Relaxed structures: Fm-3m HfN(100) on Pm-3m AuZn(100)

1 cell of HfN(100) on 1 of AuZn(100), with [01-1] along [010]; the film is strained by −1.6% and −1.6% in the plane and +0.7% along its normal. The learned potential PET-MAD placed the film on the substrate, for up to three pairs of terminations. DFT then relaxed up to 6 Å on each side of the interface, with the rest of the substrate held and the rest of the film rigid, and the same atoms of each slab alone.

The interface (4 Au, 6 Hf, 6 N and 4 Zn atoms), relaxed in r2SCAN+rVV10:
20
Lattice="3.1399 0 0 0 3.1399 0 0 0 38.4" pbc="T T F"
Au 3.136 3.137 7.146
Zn 1.567 1.57 8.559
Au 0.002 0.003 10.214
Zn 1.57 1.573 11.759
Au 3.139 0.002 13.312
Zn 1.57 1.572 14.834
Au 3.139 0.001 16.491
Zn 1.569 1.571 17.799
Hf 3.139 0.001 19.874
N 1.569 1.571 19.908
N 3.139 0.001 22.072
Hf 1.569 1.571 22.173
Hf 3.139 0.001 24.365
N 1.57 1.571 24.434
N 0 0.001 26.654
Hf 1.57 1.571 26.654
N 1.573 1.57 28.93
Hf 0.001 3.139 28.917
Hf 1.575 1.57 31.086
N 0.006 0.001 31.307

The slab of Pm-3m AuZn(100) alone (4 Au and 4 Zn atoms), relaxed in r2SCAN+rVV10:
8
Lattice="3.1399 0 0 0 3.1399 0 0 0 24" pbc="T T F"
Au 3.136 3.137 6.653
Zn 1.567 1.57 8.065
Au 0.002 0.003 9.721
Zn 1.57 1.573 11.265
Au 0 0.002 12.814
Zn 1.57 1.571 14.373
Au 3.139 0.001 16.013
Zn 1.569 1.571 17.358

The strained slab of Fm-3m HfN(100) alone (6 Hf and 6 N atoms), relaxed in r2SCAN+rVV10:
12
Lattice="3.1399 0 0 0 3.1399 0 0 0 25.6" pbc="T T F"
N 1.568 1.571 7.07
Hf 3.137 0.001 7.271
N 3.138 0.002 9.369
Hf 1.568 1.571 9.471
Hf 3.138 0.002 11.606
N 1.568 1.572 11.737
N 3.138 0.002 13.93
Hf 1.568 1.572 13.93
Hf 3.139 0 16.193
N 1.571 1.571 16.206
Hf 1.573 1.571 18.362
N 0.004 0.002 18.583

The slab of Pm-3m AuZn(100) alone (4 Au and 4 Zn atoms), relaxed in r2SCAN+rVV10:
8
Lattice="3.1399 0 0 0 3.1399 0 0 0 24" pbc="T T F"
Zn 1.566 1.569 6.655
Au 3.137 3.138 8.028
Zn 1.568 1.57 9.642
Au 3.138 3.137 11.176
Zn 1.569 1.569 12.732
Au 3.138 3.138 14.27
Zn 1.571 1.57 15.936
Au 0.002 3.139 17.345
